Relaxed crystal structures

Mn2SiS4 (Pnma), relaxed in HSEsol:
{"group": "Pnma", "cell": {"a": 12.556, "b": 7.346, "c": 5.891}, "sites": [["Mn", "4a", 0, 0, 0], ["Mn", "4c", 0.2296, 0.25, 0.4902], ["Si", "4c", 0.4101, 0.25, 0.9079], ["S", "4c", 0.066, 0.25, 0.7369], ["S", "4c", 0.4073, 0.25, 0.2639], ["S", "8d", 0.1672, 0.5232, 0.2534]]}

TlMn2S4 (P2/m), relaxed in HSEsol:
{"group": "P2/m", "cell": {"a": 6.122, "b": 3.417, "c": 7.591, "beta": 94.08}, "sites": [["Tl", "1a", 0, 0, 0], ["Mn", "1c", 0, 0, 0.5], ["Mn", "1h", 0.5, 0.5, 0.5], ["S", "2m", 0.3158, 0, 0.3378], ["S", "2n", 0.1549, 0.5, 0.681]]}

MgAl2S4 (Cccm), relaxed in r2SCAN:
{"group": "Cccm", "cell": {"a": 5.946, "b": 9.848, "c": 9.681}, "sites": [["Mg", "4a", 0, 0, 0.25], ["Al", "8l", 0.0011, 0.2664, 0], ["S", "8k", 0.25, 0.25, 0.1748], ["S", "8l", 0.2243, 0.922, 0]]}
